Relaxed surfaces of ZrTh7N8H8 (F-43m)

Miller indices refer to the conventional cell with roughly a = 11.1 Å. A slab's termination, or an adsorbate's site, needn't be the most stable one. Unless it was free, the lattice is the bulk crystal's, which may come from another functional.

A (110) slab (24 H, 24 N, 21 Th and 3 Zr atoms), relaxed in r2SCAN:
72
Lattice="7.8192 0 0 0 11.058 0 0 0 27.4004" pbc="T T F"
H 0 6.841 7.561
H 3.91 6.805 7.65
Th 1.934 8.485 7.987
Th 5.885 8.485 7.987
N 3.91 9.575 7.999
N 0 9.653 8.272
H 1.988 4.183 9.577
H 5.831 4.183 9.577
Th 3.91 0.029 9.816
Th 0 5.585 9.783
N 1.939 6.932 9.758
N 5.881 6.932 9.758
Th 3.91 5.609 9.884
H 2.037 9.581 9.856
H 5.782 9.581 9.856
Zr 0 11.011 9.997
N 1.801 1.08 10.078
N 6.018 1.08 10.078
N 0 4.25 11.644
H 3.91 1.469 11.732
Th 1.926 2.742 11.676
Th 5.893 2.742 11.676
H 0 6.881 11.686
H 3.91 6.929 11.672
N 0 9.681 11.744
H 0 1.459 11.842
N 3.91 4.32 11.818
Th 1.975 8.316 11.779
Th 5.844 8.316 11.779
N 3.91 9.685 11.784
Th 0 0.073 13.7
Th 3.91 0.074 13.7
N 1.964 1.445 13.7
N 5.855 1.445 13.7
H 1.968 4.166 13.7
H 5.851 4.166 13.7
Th 0 5.493 13.7
Zr 3.91 5.478 13.7
N 2.092 6.814 13.7
N 5.727 6.814 13.7
H 1.947 9.698 13.7
H 5.872 9.698 13.7
H 0 1.459 15.559
N 3.91 4.32 15.582
Th 1.975 8.316 15.621
Th 5.844 8.316 15.621
N 3.91 9.685 15.616
H 3.91 1.469 15.668
Th 1.926 2.742 15.724
Th 5.893 2.742 15.724
H 0 6.881 15.714
H 3.91 6.929 15.729
N 0 9.681 15.656
N 0 4.25 15.756
N 1.801 1.08 17.322
N 6.018 1.08 17.322
Zr 0 11.011 17.404
Th 3.91 5.609 17.516
H 2.037 9.581 17.544
H 5.782 9.581 17.544
Th 3.91 0.029 17.584
Th 0 5.585 17.617
N 1.939 6.932 17.642
N 5.881 6.932 17.642
H 1.988 4.183 17.823
H 5.831 4.183 17.823
N 0 9.653 19.129
Th 1.934 8.485 19.413
Th 5.885 8.485 19.413
N 3.91 9.575 19.401
H 0 6.841 19.839
H 3.91 6.805 19.751

A (110) slab (24 H, 24 N, 21 Th and 3 Zr atoms), relaxed in r2SCAN with the first 24 atoms held:
72
Lattice="7.8192 0 0 0 11.058 0 0 0 25.5182" pbc="T T F"
N 3.91 4.235 11.72
H 0 1.382 11.844
Th 1.943 2.765 11.832
Th 5.876 2.765 11.832
H 0 6.929 11.818
H 3.91 6.911 11.843
N 3.91 9.682 11.835
H 3.91 1.4 11.87
N 0 4.153 11.852
Th 1.966 8.294 11.855
Th 5.853 8.294 11.855
N 0 9.764 11.968
Zr 0 0 13.799
N 1.831 1.294 13.799
N 5.989 1.294 13.799
H 1.981 4.129 13.799
H 5.839 4.129 13.799
Th 0 5.529 13.799
Th 3.91 5.545 13.799
N 1.946 6.905 13.799
N 5.873 6.905 13.799
H 1.954 9.676 13.799
H 5.865 9.676 13.799
Th 3.91 11.042 13.799
H 3.91 7.161 6.866
H 0 1.382 7.696
H 3.91 1.432 7.661
H 0 6.806 7.742
Th 2.002 8.232 8.003
Th 5.817 8.232 8.003
Th 1.974 2.901 8.063
Th 5.845 2.901 8.063
N 0 4.004 8.151
N 0 9.365 8.215
N 3.91 9.461 8.186
N 3.91 4.13 8.336
N 1.957 1.427 9.817
N 5.862 1.427 9.817
Th 0 5.531 9.829
N 2.133 6.809 9.823
N 5.686 6.809 9.823
Th 0 11.033 9.829
Th 3.91 11.04 9.795
H 1.94 4.153 9.925
H 5.879 4.153 9.925
H 1.953 9.636 9.872
H 5.867 9.636 9.872
Zr 3.91 5.449 9.966
N 0 9.768 15.647
N 3.91 4.172 15.744
H 3.91 6.851 15.75
H 3.91 1.343 15.792
H 0 1.35 15.754
Th 1.948 2.72 15.834
Th 5.871 2.72 15.834
H 0 6.898 15.831
Th 1.959 8.276 15.805
Th 5.86 8.276 15.805
N 3.91 9.683 15.835
N 0 4.154 15.859
Zr 3.91 5.538 17.309
N 2.043 6.591 17.401
N 5.776 6.591 17.401
N 1.967 1.149 17.504
N 5.852 1.149 17.504
Th 0 0.005 17.554
Th 0 5.541 17.649
Th 3.91 11.056 17.674
H 2.251 4.125 17.946
H 5.568 4.125 17.946
H 1.905 9.56 17.948
H 5.914 9.56 17.948

A (331) slab (40 H, 40 N, 35 Th and 5 Zr atoms), relaxed in r2SCAN with the first 47 atoms held:
120
Lattice="7.8192 0 0 3.9096 17.0416 0 0 0 27.701" pbc="T T F"
N 7.819 5.39 11.632
N 5.989 13.817 11.645
N 9.65 13.817 11.645
Th 1.943 4.034 11.931
Th 5.876 4.034 11.931
Th 3.91 12.541 11.946
Zr 7.819 12.557 11.942
H 3.91 2.714 12.28
H 7.819 2.691 12.26
H 5.865 11.212 12.259
H 9.774 11.212 12.259
N 3.91 0.004 12.884
N 5.873 8.515 12.895
N 9.765 8.515 12.895
N 7.819 0.114 12.994
Th 3.91 7.191 13.207
Th 7.819 7.175 13.211
Th 5.876 15.699 13.222
Th 9.763 15.699 13.222
H 1.981 5.812 13.532
H 5.839 5.812 13.532
H 3.91 14.363 13.499
H 7.819 14.351 13.528
N 7.819 11.717 14.021
N 1.831 3.054 14.182
N 5.989 3.054 14.182
N 3.91 11.668 14.169
Th 3.91 1.778 14.483
Zr 7.819 1.794 14.479
Th 5.853 10.312 14.468
Th 9.786 10.312 14.468
H 1.954 0.449 14.796
H 5.865 0.449 14.796
H 3.91 8.969 14.797
H 7.819 8.993 14.817
N 7.819 6.282 15.421
N 5.856 14.793 15.432
N 9.783 14.793 15.432
N 3.91 6.392 15.531
Th 3.91 13.454 15.748
Th 7.819 13.47 15.744
Th 1.943 4.936 15.759
Th 5.876 4.936 15.759
H 3.91 3.6 16.036
H 7.819 3.587 16.065
H 5.89 12.091 16.069
H 9.748 12.091 16.069
N 7.819 4.516 7.978
N 5.855 12.903 8.008
N 9.784 12.903 8.008
H 3.91 1.876 8.199
Th 1.972 3.403 8.221
Th 5.847 3.403 8.221
N 3.91 4.643 8.241
Th 3.91 11.754 8.164
H 7.819 1.849 8.265
H 5.918 10.223 8.284
H 9.72 10.223 8.284
Th 7.819 11.783 8.291
N 7.819 16.055 9.283
Th 7.819 6.334 9.4
N 2.12 7.412 9.439
N 5.699 7.412 9.439
Th 5.882 14.789 9.417
Th 9.757 14.789 9.417
N 3.91 16.015 9.395
Zr 3.909 6.284 9.607
H 3.91 13.365 9.744
H 1.893 4.899 9.819
H 5.927 4.899 9.819
H 7.819 13.387 9.826
N 1.962 2.317 10.281
N 5.857 2.317 10.281
N 3.909 10.809 10.298
Th 3.909 0.88 10.506
N 7.819 10.922 10.482
Th 7.819 0.898 10.559
Th 5.832 9.38 10.577
Th 9.806 9.38 10.577
H 7.819 8.133 11.022
H 3.91 8.162 11.128
H 5.864 16.639 11.06
H 9.775 16.639 11.06
N 3.91 5.401 11.681
N 7.819 0.972 16.707
N 3.91 0.94 16.861
N 5.69 9.344 16.893
N 9.949 9.344 16.893
Zr 3.91 7.986 16.958
Th 7.819 8.061 17.048
Th 5.863 16.572 17.052
Th 9.775 16.572 17.052
H 1.932 6.699 17.332
H 5.887 6.699 17.332
H 3.91 15.247 17.437
H 7.819 15.162 17.381
N 1.979 4.045 18.036
N 5.841 4.045 18.036
N 7.819 12.512 17.993
N 3.91 12.561 18.029
Th 7.819 2.716 18.186
Th 3.91 2.699 18.286
Th 5.83 11.179 18.288
Th 9.809 11.179 18.288
H 7.819 9.906 18.744
H 1.919 1.396 18.836
H 5.901 1.396 18.836
N 3.91 6.998 18.882
N 5.962 15.25 19.041
N 9.676 15.25 19.041
N 7.819 6.939 19.087
Zr 7.819 14.24 19.173
Th 1.98 5.919 19.411
Th 5.839 5.919 19.411
H 3.91 10.271 19.379
Th 3.91 14.314 19.495
H 7.819 4.374 20.143
H 6.076 12.863 20.146
H 9.563 12.863 20.146
H 3.91 4.421 20.204

A (111) slab (16 H, 16 N, 14 Th and 2 Zr atoms), relaxed in r2SCAN with the first 24 atoms held:
48
Lattice="7.8192 0 0 -3.9096 6.7716 0 0 0 26.8138" pbc="T T F"
N 0 0 10.861
N 3.91 0.01 11.016
N 1.964 3.381 11.016
N 5.856 3.381 11.016
Th 0 2.27 11.802
Th 3.91 2.257 11.811
Th -1.943 5.636 11.802
Th 1.943 5.636 11.802
H 1.929 1.114 12.619
H 5.89 1.114 12.619
H 0 4.514 12.609
H 3.91 4.544 12.619
N 3.91 2.257 14.194
N 0 2.401 14.256
N -1.831 5.571 14.256
N 1.831 5.571 14.256
Th 1.966 1.135 15.012
Th 5.853 1.135 15.012
Zr 0 4.514 15.003
Th 3.91 4.501 15.012
H 0 0 15.77
H 3.91 0 15.801
H -1.954 3.386 15.801
H 1.954 3.386 15.801
N 0 4.514 7.988
N 1.807 1.043 8.164
N 6.012 1.043 8.164
N 3.91 4.685 8.164
Th -1.942 3.393 8.56
Th 1.942 3.393 8.56
Th 0 6.757 8.56
Zr 0 0 8.72
H 3.91 2.257 9.446
H 0 2.358 9.53
H -1.868 5.593 9.53
H 1.868 5.593 9.53
N 0 4.514 17.298
N 1.925 1.111 17.482
N 5.894 1.111 17.482
N 3.91 4.549 17.482
Th -1.941 3.394 18.104
Th 1.941 3.394 18.104
Th 0 6.755 18.104
Th 0 0 18.203
H 3.91 2.257 19.098
H 0 2.311 19.154
H -1.908 5.616 19.154
H 1.908 5.616 19.154
